Relaxed structures from a DFT study of an O vacancy holding one H in amorphous In-Ga-Zn oxide (In:Ga:Zn = 1:4:1)

They can include metastable forms and reference structures, such as a clean host or a free molecule. Learned potentials proposed many of the starting structures, and made any amorphous part.

A periodic cell (Ga48HIn12O101Zn12, charge +1), relaxed in r2SCAN:
174
Lattice="12.8 0 0 0 12.8 0 0 0 12.8" pbc="T T T"
O 8.524 0.023 0.042
O 4.641 4.46 -0.001
O 11.057 10.689 0.103
O 7.422 4.729 0.184
Zn 11.891 5.64 0.269
O 8.459 9.844 0.311
O 5.455 12.766 0.311
O 12.691 3.812 0.448
Ga 6.181 1.677 0.456
O 2.521 6.047 0.464
Ga 1.74 10.732 0.55
O 9.358 2.897 0.632
In 6.992 11.325 0.636
O 11.585 1.143 0.663
H 8.474 2.572 0.9
Zn 1.572 7.681 0.929
O 10.189 5.483 1.143
Ga 2.747 0.864 1.205
O 10.736 8.298 1.223
Ga 4.314 8.784 1.291
Zn 1.353 4.669 1.372
Zn 9.687 0.391 1.479
Ga 9.858 9.95 1.538
O 2.569 9.228 1.621
O 2.925 11.896 1.614
In 4.122 5.412 1.775
O 0.234 6.458 1.793
O 7.81 6.728 1.823
O 5.739 9.937 1.791
O 5.004 7.262 2.031
O 1.416 1.853 2.057
Ga 10.052 3.93 2.1
Ga 7.218 4.984 2.069
Ga 9.603 7.109 2.088
O 3.974 1.806 2.172
Ga 12.441 1.765 2.233
O 0.568 11.133 2.325
Zn 6.746 8.146 2.562
O 10.249 11.443 2.603
O 7.125 12.118 2.622
O 2.559 4.444 2.92
O 8.805 8.932 2.893
O 11.505 3.226 2.982
O 5.67 4.573 2.981
In 5.596 1.002 3.143
O 8.515 4.134 3.069
O 9.349 1.193 3.169
Ga 2.151 11.516 3.239
Ga 12.377 6.985 3.408
Ga 11.924 11.465 3.393
Ga 6.021 10.701 3.61
O 12.078 0.602 3.667
O 10.539 6.625 3.679
In 2.647 2.399 3.868
O 0.104 8.664 3.904
O 4.91 12.067 4.147
Ga 8.287 12.621 4.075
O 6.121 8.925 4.229
O 3.07 7.349 4.361
O 2.831 10.273 4.391
O 2.175 0.164 4.505
Zn 8.248 2.921 4.538
Zn 12.36 4.092 4.51
Ga 1.892 8.725 4.545
O 7.143 1.25 4.59
Ga 10.624 1.266 4.558
Zn 2.281 5.578 4.551
O 4.641 2.42 4.689
O 0.332 5.882 4.721
Ga 8.759 9.444 4.672
Ga 5.223 4.282 4.831
O 7.64 10.976 4.843
O 1.014 2.942 5.09
O 12.626 11.176 5.086
O 10.465 9.899 5.175
Ga 9.91 6.708 5.436
In 4.895 7.761 5.39
O 10.064 2.733 5.466
O 5.986 5.981 5.464
O 9.634 12.797 5.536
O 8.454 7.82 5.612
O 3.569 4.67 5.73
Ga 12.161 9.292 5.672
O 6.783 3.587 5.791
Ga 0.841 12.574 5.776
In 3.705 11.654 5.859
O 9.158 5.168 6.112
In 5.924 1.649 6.341
O 11.369 7.439 6.318
O 1.082 8.729 6.252
O 5.275 10.377 6.444
Ga 7.327 5.231 6.49
O 11.974 4.393 6.551
O 12.748 0.962 6.814
Ga 12.668 6.155 6.813
Zn 10.275 11.081 6.79
Ga 0.355 2.788 6.868
Ga 6.977 11.093 6.864
O 4.286 0.507 7.031
O 1.869 11.553 6.97
O 7.261 0.091 7.123
Ga 10.132 3.717 7.078
O 3.776 8.3 7.094
O 8.536 10.067 7.137
Ga 8.993 0.722 7.229
O 1.695 6.212 7.227
Ga 8 8.341 7.397
Ga 2.964 4.822 7.477
Ga 2.074 8.003 7.644
O 11.9 10.026 7.623
O 6.279 7.855 7.715
O 8.736 2.451 7.861
O 1.762 3.4 7.941
Ga 5.093 9.311 8.053
O 10.201 12.513 8.138
Ga 0.825 10.715 8.23
O 11.623 2.601 8.345
O 7.313 5.332 8.318
O 5.792 2.26 8.439
O 9.181 7.51 8.511
O 10.175 4.81 8.642
O 6.418 10.566 8.644
O 12.456 6.956 8.657
In 11.028 8.428 8.706
Ga 4.406 1.016 8.78
O 3.998 5.276 8.864
Zn 5.638 6.22 8.868
In 11.868 0.602 8.991
O 1.625 9.235 8.977
Ga 7.434 2.332 9.289
Ga 8.804 5.848 9.281
O 0.526 12.017 9.487
Ga 11.398 3.912 9.628
O 2.944 1.627 9.728
O 4.475 8.892 9.735
Ga 1.548 3.123 9.796
O 7.756 0.643 10.017
O 0.261 4.555 9.993
Ga 6.72 11.771 9.957
O 4.987 12.607 10.043
Ga 0.483 6.373 10.212
O 2.192 6.97 10.444
O 8.462 11.091 10.477
O 10.422 8.975 10.644
O 0.359 1.876 10.694
O 7.72 3.514 10.672
Zn 1.624 0.097 10.875
O 5.786 5.866 10.873
In 2.636 9.016 10.86
O 10.905 0.244 10.981
O 2.626 3.821 11.128
O 9.037 5.846 11.1
O 7.338 8.293 11.119
Ga 5.641 8.997 11.147
Ga 9.105 12.715 11.082
O 10.689 3.386 11.242
Ga 8.764 9.498 11.295
Ga 3.707 2.385 11.351
In 3.6 5.719 11.351
O 5.519 2.358 11.533
O 12.233 6.82 11.639
O 5.966 10.787 11.55
Ga 6.134 4.16 11.682
O 2.962 10.944 11.713
Ga 4.416 12.058 11.749
Ga 9.046 4.125 11.895
Zn 7.415 6.579 11.988
Ga 12.093 2.498 12.118
O 3.063 0.881 12.199
In 11.766 8.783 12.231
O 4.319 8.347 12.264
O 1.01 9.165 12.377
Ga 11.812 12.251 12.423
O 0.788 12.171 12.506

A periodic cell (Ga48HIn12O101Zn12, charge +1), relaxed in HSE06:
174
Lattice="12.8 0 0 0 12.8 0 0 0 12.8" pbc="T T T"
O 8.524 0.019 0.045
O 4.644 4.485 0.008
O 11.056 10.692 0.093
O 7.424 4.767 0.173
Zn 11.887 5.661 0.285
O 8.456 9.87 0.314
O 5.449 12.765 0.312
O 12.693 3.828 0.445
Ga 6.168 1.678 0.468
O 2.532 6.054 0.469
Ga 1.751 10.732 0.54
O 9.358 2.923 0.61
In 6.983 11.333 0.648
O 11.592 1.149 0.653
H 8.488 2.581 0.883
Zn 1.577 7.689 0.922
Ga 2.744 0.867 1.205
O 10.196 5.501 1.17
O 10.718 8.3 1.209
Ga 4.323 8.791 1.281
Zn 1.357 4.687 1.37
Zn 9.684 0.356 1.492
Ga 9.856 9.947 1.536
O 2.581 9.237 1.599
O 2.915 11.903 1.61
In 4.127 5.418 1.777
O 0.241 6.477 1.801
O 5.745 9.934 1.8
O 7.821 6.704 1.947
O 4.99 7.266 2.024
O 1.413 1.849 2.059
Ga 10.053 3.933 2.088
Ga 7.221 4.97 2.069
Ga 9.604 7.117 2.112
O 3.968 1.788 2.19
Ga 12.438 1.765 2.227
O 0.578 11.126 2.332
Zn 6.725 8.123 2.596
O 10.273 11.43 2.595
O 7.105 12.123 2.629
O 2.571 4.444 2.912
O 8.817 8.944 2.899
O 11.501 3.223 2.971
O 8.509 4.087 3.043
O 5.667 4.584 2.984
In 5.575 0.985 3.161
O 9.328 1.17 3.173
Ga 2.157 11.517 3.237
Ga 12.386 6.983 3.421
Ga 11.939 11.472 3.389
Ga 6.015 10.691 3.614
O 12.06 0.605 3.654
O 10.552 6.643 3.693
In 2.647 2.401 3.863
O 0.11 8.656 3.926
Ga 8.258 12.621 4.089
O 6.087 8.923 4.245
O 4.903 12.053 4.153
O 3.061 7.358 4.376
O 2.824 10.28 4.395
O 2.168 0.157 4.504
Ga 10.605 1.25 4.547
Zn 8.241 2.907 4.529
Zn 12.371 4.075 4.506
Zn 2.282 5.58 4.538
O 7.117 1.248 4.591
Ga 1.891 8.736 4.559
O 4.629 2.423 4.697
O 0.333 5.866 4.715
Ga 8.768 9.449 4.673
Ga 5.218 4.281 4.828
O 7.633 10.965 4.834
O 1.027 2.934 5.088
O 12.61 11.181 5.091
O 10.465 9.883 5.205
Ga 9.918 6.718 5.443
In 4.881 7.743 5.391
O 10.059 2.716 5.463
O 5.978 5.979 5.475
O 9.615 12.797 5.532
O 8.463 7.827 5.617
O 3.568 4.678 5.724
Ga 12.163 9.287 5.681
O 6.778 3.586 5.782
Ga 0.845 12.562 5.778
In 3.702 11.655 5.862
O 9.165 5.17 6.101
In 5.914 1.654 6.341
O 11.388 7.425 6.316
O 1.09 8.751 6.263
Ga 7.334 5.226 6.471
O 5.264 10.396 6.467
O 11.983 4.375 6.553
O 12.766 0.958 6.813
Ga 12.664 6.14 6.826
Zn 10.269 11.068 6.805
Ga 0.369 2.776 6.865
Ga 6.964 11.102 6.877
O 4.29 0.506 7.028
O 1.872 11.545 6.968
O 7.259 0.099 7.107
Ga 10.137 3.71 7.061
O 3.792 8.289 7.097
O 8.516 10.075 7.134
Ga 8.989 0.72 7.222
O 1.686 6.222 7.231
Ga 8.006 8.347 7.397
Ga 2.954 4.826 7.464
Ga 2.085 8.009 7.637
O 11.903 10.012 7.644
O 6.295 7.867 7.74
O 8.743 2.444 7.863
O 1.759 3.407 7.943
Ga 5.102 9.311 8.056
O 10.206 12.52 8.123
Ga 0.831 10.708 8.232
O 7.332 5.346 8.294
O 5.799 2.247 8.434
O 11.643 2.583 8.351
O 9.208 7.518 8.492
O 10.192 4.791 8.623
O 12.447 6.948 8.673
In 11.044 8.428 8.735
O 6.414 10.583 8.652
Ga 4.408 1.009 8.776
O 3.991 5.282 8.837
Zn 5.641 6.196 8.85
In 11.863 0.593 8.982
O 1.633 9.229 8.978
Ga 8.833 5.848 9.235
Ga 7.438 2.32 9.284
O 0.524 12.027 9.468
Ga 11.41 3.898 9.619
O 2.948 1.627 9.718
O 4.47 8.93 9.737
Ga 1.548 3.131 9.795
O 7.763 0.638 10.018
O 0.262 4.559 9.995
Ga 6.722 11.777 9.966
O 4.991 12.618 10.05
Ga 0.485 6.374 10.224
O 2.195 6.968 10.469
O 8.464 11.094 10.482
O 0.368 1.891 10.707
O 7.702 3.494 10.678
O 10.421 8.973 10.657
Zn 1.607 0.107 10.875
O 5.767 5.841 10.854
In 2.64 9.015 10.86
O 10.904 0.235 10.972
O 2.646 3.821 11.112
O 9.032 5.825 11.054
O 7.334 8.317 11.122
Ga 5.639 9.023 11.14
Ga 9.106 12.712 11.09
O 10.693 3.39 11.231
Ga 3.703 2.37 11.333
Ga 8.766 9.51 11.307
In 3.594 5.713 11.362
O 5.503 2.368 11.553
O 12.24 6.835 11.647
O 5.973 10.803 11.555
Ga 6.127 4.156 11.699
O 2.969 10.939 11.713
Ga 4.416 12.06 11.748
Ga 9.036 4.116 11.865
Zn 7.397 6.564 11.884
Ga 12.096 2.515 12.12
O 3.057 0.885 12.201
In 11.767 8.79 12.239
O 4.331 8.364 12.257
O 1.008 9.17 12.368
Ga 11.812 12.253 12.414
O 0.784 12.158 12.498

A periodic cell (Ga48HIn12O101Zn12, charge +1), relaxed in r2SCAN:
174
Lattice="12.8 0 0 0 12.8 0 0 0 12.8" pbc="T T T"
O 7.97 0.456 0.009
O 4.642 4.453 0.029
O 7.418 4.628 0.225
O 11.04 10.74 0.236
Zn 11.871 5.7 0.298
O 8.468 10.013 0.294
O 5.311 12.682 0.411
O 11.503 1.185 0.549
O 12.636 3.855 0.469
O 2.508 6.03 0.489
Ga 6.193 1.548 0.562
O 9.553 3.053 0.621
Ga 1.618 10.73 0.602
In 6.855 11.262 0.665
Zn 1.558 7.664 0.946
Zn 9.352 1.227 1.132
Ga 2.687 0.872 1.225
O 10.24 5.616 1.274
O 10.683 8.37 1.256
Ga 4.243 8.765 1.335
Zn 1.343 4.649 1.381
Ga 9.812 10.024 1.593
O 2.818 11.889 1.606
O 7.769 6.72 1.692
O 2.508 9.219 1.661
In 4.112 5.372 1.806
O 0.227 6.475 1.827
O 5.674 9.885 1.823
O 1.345 1.917 1.989
Ga 12.383 1.75 2.146
Ga 10.067 4.007 2.099
Ga 7.229 4.944 2.073
O 4.941 7.24 2.06
Ga 9.559 7.175 2.139
O 3.866 1.751 2.281
O 0.504 11.084 2.38
Zn 6.685 8.098 2.534
O 7.202 11.954 2.605
O 8.723 8.87 2.882
O 10.11 11.318 2.891
O 9.351 1.187 3.044
O 2.537 4.442 2.95
O 5.685 4.584 3.021
In 5.653 1.056 3.124
O 11.432 3.157 3.082
O 8.546 4.192 3.128
Ga 2.104 11.507 3.253
Ga 12.36 7.013 3.431
Ga 11.859 11.464 3.437
O 12.087 0.59 3.59
O 10.523 6.718 3.745
Ga 6.059 10.69 3.652
In 2.649 2.381 3.9
Ga 8.475 12.466 3.909
O 0.118 8.67 3.959
O 4.961 12.087 4.138
O 6.18 8.897 4.23
Ga 10.633 1.338 4.396
Zn 12.458 4.118 4.45
O 3.104 7.375 4.43
O 2.834 10.282 4.393
O 2.154 0.151 4.514
Zn 8.181 2.865 4.45
O 7.245 1.145 4.569
Zn 2.32 5.609 4.563
Ga 1.905 8.732 4.588
O 4.688 2.407 4.718
O 0.357 5.905 4.726
Ga 8.73 9.382 4.656
Ga 5.239 4.271 4.871
O 7.701 10.95 4.892
O 1.021 2.921 5.104
O 12.553 11.192 5.148
O 10.43 9.755 5.251
In 4.943 7.793 5.44
O 9.799 12.721 5.43
O 5.981 5.973 5.54
Ga 9.92 6.74 5.501
O 9.917 2.485 5.652
O 3.569 4.641 5.738
O 8.44 7.822 5.709
Ga 12.162 9.279 5.709
O 6.819 3.568 5.799
In 3.752 11.641 5.839
Ga 0.857 12.539 5.803
O 9.181 5.154 6.094
In 5.985 1.597 6.317
O 1.092 8.758 6.301
O 11.39 7.427 6.391
O 5.338 10.342 6.379
O 11.954 4.389 6.486
Ga 7.354 5.215 6.513
Zn 10.255 11.09 6.716
Ga 12.685 6.14 6.828
Ga 9.114 0.935 6.928
O 0.036 0.955 6.876
Ga 0.37 2.811 6.872
Ga 7.019 11.159 6.852
O 1.911 11.519 6.962
O 7.424 0.154 7.09
O 4.36 0.454 7.052
Ga 10.136 3.769 7.086
O 3.794 8.335 7.129
O 1.714 6.213 7.223
O 8.557 10.144 7.307
Ga 2.994 4.827 7.49
Ga 8.034 8.398 7.483
Ga 2.095 7.994 7.67
O 11.884 10.067 7.665
O 6.315 7.912 7.812
O 8.808 2.5 7.939
O 1.766 3.431 7.957
Ga 5.108 9.358 8.071
Ga 0.856 10.69 8.222
O 10.182 12.657 8.154
O 11.686 2.655 8.305
O 7.354 5.358 8.339
O 5.849 2.229 8.436
O 10.234 4.899 8.625
O 9.197 7.548 8.609
O 6.28 10.76 8.592
O 12.496 6.951 8.692
In 11.069 8.426 8.744
Ga 4.444 1.023 8.786
O 4.024 5.297 8.873
Zn 5.677 6.228 8.922
In 12.079 0.698 8.974
O 1.626 9.216 9.003
Ga 7.488 2.299 9.279
Ga 8.828 5.859 9.339
O 0.613 12.012 9.47
Ga 11.445 3.965 9.591
O 3.017 1.694 9.726
Ga 1.604 3.131 9.819
O 4.5 8.912 9.764
Ga 9.424 12.406 9.86
O 7.833 0.587 10.037
Ga 6.661 11.777 10.029
O 0.301 4.566 10.05
O 5 12.696 10.146
Ga 0.502 6.39 10.266
O 8.421 10.971 10.323
O 2.214 6.976 10.488
O 0.377 1.881 10.682
O 7.704 3.457 10.691
O 10.456 9.062 10.68
O 10.912 0.087 10.804
O 5.809 5.856 10.925
In 2.639 9.027 10.882
Zn 1.623 12.784 10.956
O 10.682 3.318 11.112
O 2.662 3.813 11.172
O 9.039 5.783 11.159
O 7.356 8.264 11.249
Ga 5.646 8.941 11.191
Ga 8.77 9.49 11.326
Ga 3.746 2.366 11.392
In 3.62 5.718 11.389
O 5.944 10.763 11.55
O 5.556 2.305 11.687
Ga 6.145 4.131 11.724
O 12.216 6.863 11.658
O 2.874 10.988 11.675
H 8.052 0.618 11.84
Ga 4.346 12.062 11.784
Ga 9.057 4.024 11.9
Ga 12.08 2.572 12.083
O 3.009 0.885 12.213
Zn 7.48 6.544 12.163
O 4.283 8.364 12.296
In 11.746 8.828 12.302
O 0.989 9.17 12.399
Ga 11.689 12.284 12.398
O 0.675 12.155 12.541

A periodic cell (Ga48HIn12O101Zn12, charge +1), relaxed in HSE06:
174
Lattice="12.8 0 0 0 12.8 0 0 0 12.8" pbc="T T T"
O 7.928 0.483 0.011
O 4.648 4.493 0.035
O 7.418 4.691 0.213
O 11.04 10.742 0.238
Zn 11.867 5.71 0.308
O 8.466 10.062 0.295
O 5.285 12.659 0.407
O 11.5 1.196 0.538
O 12.64 3.863 0.452
O 2.515 6.028 0.487
Ga 6.157 1.52 0.585
O 9.539 3.068 0.601
Ga 1.549 10.705 0.68
In 6.829 11.258 0.684
Zn 1.557 7.656 0.932
Zn 9.311 1.255 1.134
Ga 2.668 0.854 1.208
O 10.654 8.374 1.241
O 10.24 5.625 1.285
Ga 4.237 8.779 1.339
Zn 1.348 4.653 1.369
Ga 9.804 10.03 1.599
O 2.791 11.874 1.602
O 2.499 9.207 1.669
In 4.114 5.384 1.806
O 0.228 6.483 1.831
O 7.777 6.703 1.847
O 5.668 9.884 1.839
O 1.331 1.897 1.978
Ga 12.37 1.748 2.138
Ga 10.064 4.011 2.083
Ga 7.232 4.945 2.082
O 4.918 7.249 2.055
Ga 9.556 7.181 2.161
O 3.838 1.71 2.29
O 0.511 11.065 2.417
Zn 6.662 8.083 2.579
O 7.195 11.938 2.614
O 2.548 4.436 2.937
O 8.73 8.898 2.889
O 10.125 11.305 2.904
O 9.336 1.169 3.045
O 5.677 4.59 3.018
In 5.634 1.057 3.138
O 11.429 3.158 3.059
O 8.54 4.142 3.102
Ga 2.121 11.521 3.27
Ga 12.37 7.007 3.441
Ga 11.86 11.463 3.461
O 12.071 0.59 3.58
Ga 6.053 10.688 3.663
O 10.535 6.734 3.75
In 2.643 2.376 3.884
Ga 8.45 12.466 3.92
O 0.127 8.658 3.979
O 4.956 12.084 4.143
O 6.133 8.903 4.253
Ga 10.616 1.318 4.387
Zn 8.182 2.848 4.448
Zn 12.458 4.098 4.449
O 3.092 7.376 4.442
O 2.835 10.291 4.406
O 2.15 0.152 4.523
Zn 2.316 5.601 4.55
O 7.229 1.137 4.571
Ga 1.909 8.743 4.592
O 4.679 2.41 4.713
O 0.357 5.885 4.716
Ga 8.759 9.402 4.655
Ga 5.235 4.268 4.862
O 7.698 10.943 4.897
O 1.033 2.912 5.099
O 12.555 11.199 5.168
O 10.448 9.757 5.269
In 4.926 7.764 5.435
O 9.787 12.722 5.434
O 5.982 5.968 5.539
Ga 9.929 6.749 5.5
O 9.925 2.479 5.642
O 3.572 4.654 5.735
O 8.458 7.838 5.701
Ga 12.171 9.267 5.722
O 6.816 3.565 5.784
In 3.763 11.645 5.85
Ga 0.873 12.531 5.821
O 9.191 5.158 6.085
In 5.989 1.601 6.31
O 1.109 8.781 6.308
O 11.411 7.416 6.38
O 5.337 10.371 6.411
O 11.969 4.378 6.486
Ga 7.363 5.205 6.491
Zn 10.265 11.088 6.731
Ga 12.683 6.13 6.84
Ga 9.12 0.93 6.936
O 0.071 0.952 6.895
Ga 0.387 2.802 6.868
Ga 7.023 11.165 6.865
O 4.372 0.465 7.043
O 1.928 11.514 6.972
O 7.428 0.16 7.086
Ga 10.15 3.761 7.068
O 3.82 8.319 7.128
O 1.706 6.223 7.229
O 8.559 10.15 7.303
Ga 2.984 4.832 7.48
Ga 8.047 8.405 7.471
Ga 2.116 7.999 7.657
O 11.891 10.047 7.682
O 6.339 7.918 7.827
O 8.819 2.5 7.931
O 1.764 3.441 7.957
Ga 5.129 9.355 8.073
Ga 0.866 10.672 8.218
O 10.197 12.666 8.159
O 11.696 2.644 8.298
O 7.37 5.36 8.313
O 5.87 2.232 8.419
O 10.257 4.883 8.602
O 9.225 7.551 8.58
O 6.302 10.755 8.607
O 12.483 6.95 8.706
Ga 4.463 1.035 8.772
In 11.079 8.431 8.774
O 4.012 5.309 8.854
Zn 5.68 6.206 8.899
In 12.1 0.704 8.984
O 1.64 9.202 9
Ga 7.501 2.3 9.269
Ga 8.858 5.857 9.282
O 0.601 11.996 9.457
Ga 11.462 3.952 9.579
O 3.045 1.719 9.699
Ga 1.608 3.131 9.818
O 4.5 8.927 9.761
Ga 9.44 12.421 9.863
O 7.851 0.596 10.031
O 0.308 4.575 10.042
Ga 6.682 11.79 10.025
O 5.03 12.724 10.138
Ga 0.503 6.395 10.272
O 8.441 10.988 10.324
O 2.213 6.981 10.524
O 0.368 1.898 10.665
O 7.682 3.431 10.709
O 10.447 9.054 10.696
O 10.928 0.087 10.802
O 5.792 5.829 10.9
In 2.642 9.034 10.883
Zn 1.637 12.646 10.973
O 10.687 3.333 11.103
O 9.034 5.766 11.1
O 2.672 3.801 11.172
Ga 5.64 8.976 11.184
O 7.347 8.298 11.26
Ga 8.768 9.516 11.341
Ga 3.733 2.336 11.373
In 3.607 5.698 11.387
O 5.959 10.785 11.543
O 2.875 11.015 11.585
O 5.528 2.311 11.738
Ga 6.137 4.121 11.749
O 12.226 6.878 11.667
H 8.013 0.64 11.847
Ga 4.356 12.059 11.753
Ga 9.05 4.025 11.874
Zn 7.439 6.519 12.012
Ga 12.083 2.581 12.072
O 2.993 0.871 12.199
O 4.281 8.424 12.298
In 11.736 8.829 12.312
O 0.977 9.184 12.41
Ga 11.681 12.29 12.405
O 0.661 12.131 12.572

A periodic cell (Ga48HIn12O101Zn12, charge +1), relaxed in r2SCAN:
174
Lattice="12.8 0 0 0 12.8 0 0 0 12.8" pbc="T T T"
Ga 5.084 1.416 0.011
O 7.414 4.518 0.176
O 8.685 12.652 0.237
O 12.774 3.995 0.328
Zn 11.867 5.752 0.253
O 8.551 9.809 0.344
O 11.249 10.838 0.334
O 2.485 6.087 0.546
In 7.051 11.263 0.585
O 11.81 1.267 0.686
O 9.694 3.046 0.732
Ga 1.54 10.757 0.837
Zn 1.548 7.744 0.978
Ga 2.682 0.928 1.249
Zn 9.403 1.242 1.236
O 10.239 5.738 1.245
Ga 4.31 8.79 1.284
O 10.806 8.478 1.364
Zn 1.3 4.744 1.481
Ga 9.901 10.136 1.558
O 4.5 1.619 1.73
O 7.829 6.726 1.655
O 2.581 9.281 1.69
O 2.848 11.984 1.744
In 4.131 5.436 1.786
O 5.738 9.932 1.798
O 0.239 6.523 1.85
Ga 7.27 4.931 2.014
O 5.016 7.28 2.047
Ga 10.145 4.122 2.112
Ga 9.622 7.29 2.198
Ga 12.51 1.819 2.328
O 1.553 1.911 2.301
O 0.488 11.165 2.497
O 7.019 12.197 2.541
Zn 6.75 8.114 2.607
O 5.699 4.524 2.909
O 10.044 11.459 2.867
O 11.633 3.368 2.95
O 2.578 4.448 2.955
O 8.715 8.869 2.959
O 8.569 4.23 3.102
O 9.299 1.307 3.171
In 5.577 0.859 3.3
Ga 2.078 11.624 3.397
Ga 12.37 7.022 3.463
Ga 5.988 10.641 3.562
Ga 11.779 11.416 3.599
O 12.041 0.609 3.676
O 10.543 6.683 3.76
Ga 8.45 12.508 3.827
O 0.167 8.675 3.966
In 2.532 2.537 4.213
O 4.855 11.943 4.187
O 6.046 8.914 4.271
Ga 10.605 1.304 4.541
O 4.607 2.344 4.529
Zn 8.277 2.875 4.456
Zn 2.251 5.634 4.543
O 3.115 7.347 4.453
O 2.753 10.315 4.476
Zn 12.202 4.139 4.635
Ga 1.926 8.711 4.626
O 2.171 0.239 4.658
O 7.194 1.127 4.659
Ga 5.196 4.224 4.74
O 7.648 10.957 4.689
O 0.317 5.899 4.775
Ga 8.859 9.406 4.753
O 10.638 9.906 4.95
O 0.788 2.897 5.216
O 12.606 11.276 5.272
O 10.182 2.838 5.386
O 5.854 5.889 5.434
O 9.646 0.019 5.524
Ga 9.871 6.709 5.498
In 4.935 7.75 5.524
O 3.412 4.397 5.613
O 6.747 3.556 5.704
O 8.416 7.793 5.67
Ga 12.193 9.228 5.744
In 3.71 11.558 5.947
O 9.08 5.148 6.047
Ga 0.889 12.606 5.97
In 6.014 1.631 6.336
O 1.096 8.68 6.322
Ga 7.261 5.237 6.449
O 11.329 7.475 6.357
O 11.902 4.492 6.648
O 5.35 10.458 6.624
Ga 7.131 10.975 6.573
Zn 10.513 11.201 6.643
O 8.767 10.032 6.781
O 4.347 0.503 6.907
Ga 12.66 6.22 6.859
Ga 0.192 2.791 7
Ga 10.04 3.774 7.035
O 0.015 0.938 7.054
O 3.757 8.446 7.14
O 1.922 11.537 7.11
Ga 9.058 0.696 7.282
O 1.7 6.198 7.263
O 7.363 12.639 7.341
Ga 2.896 4.724 7.404
O 6.231 7.776 7.504
Ga 7.963 8.464 7.52
O 11.896 10.005 7.64
O 8.653 2.472 7.661
Ga 2.102 7.989 7.728
O 1.673 3.377 8.001
Ga 5.217 9.272 8.127
O 10.317 12.509 8.113
O 7.262 5.374 8.267
Ga 0.799 10.699 8.318
O 5.802 2.145 8.389
O 11.547 2.638 8.376
O 6.981 10.067 8.54
O 10.012 4.845 8.602
O 4.063 5.137 8.647
O 9.089 7.547 8.633
Ga 4.557 0.753 8.703
O 12.436 7.078 8.662
Zn 5.569 6.209 8.786
In 10.94 8.483 8.779
O 1.625 9.226 9.04
In 11.891 0.635 9.159
Ga 7.432 2.429 9.205
Ga 7.258 11.819 9.27
Ga 8.665 5.823 9.414
Ga 11.233 4.004 9.606
O 0.48 11.946 9.611
O 5.414 12.148 9.571
O 8.018 0.747 9.724
O 3.105 1.199 9.707
Ga 1.264 3.343 9.811
O 4.615 8.798 9.786
O 0.064 4.733 9.996
Ga 0.42 6.527 10.232
O 7.547 3.783 10.422
O 2.17 7.011 10.406
O 8.419 11.27 10.62
O 0.376 1.962 10.689
O 10.4 9.14 10.699
O 5.598 6.118 10.815
Zn 1.9 12.622 10.834
Ga 3.602 2.464 10.95
O 2.623 3.946 10.859
In 2.68 9.06 10.881
O 10.908 0.275 11.077
O 10.687 3.273 11.15
O 9.193 5.596 11.175
O 7.583 8.011 11.229
Ga 5.748 8.357 11.216
Ga 4.901 11.427 11.215
Ga 9.026 0.239 11.252
Ga 8.653 9.565 11.284
O 3.129 11.087 11.26
O 5.414 2.513 11.36
In 3.517 5.842 11.461
Ga 6.101 4.379 11.612
H 8.598 1.945 11.725
O 12.249 7.011 11.692
O 6.083 10.151 11.74
Ga 8.943 3.661 11.87
Ga 12.098 2.608 12.14
O 3.171 1.276 12.337
O 4.178 8.188 12.289
In 11.748 8.951 12.297
O 1.042 9.287 12.449
Zn 8.146 6.563 12.453
Ga 11.904 12.398 12.496
O 5.68 12.58 12.473
O 0.936 12.23 12.575
O 4.628 4.556 12.765
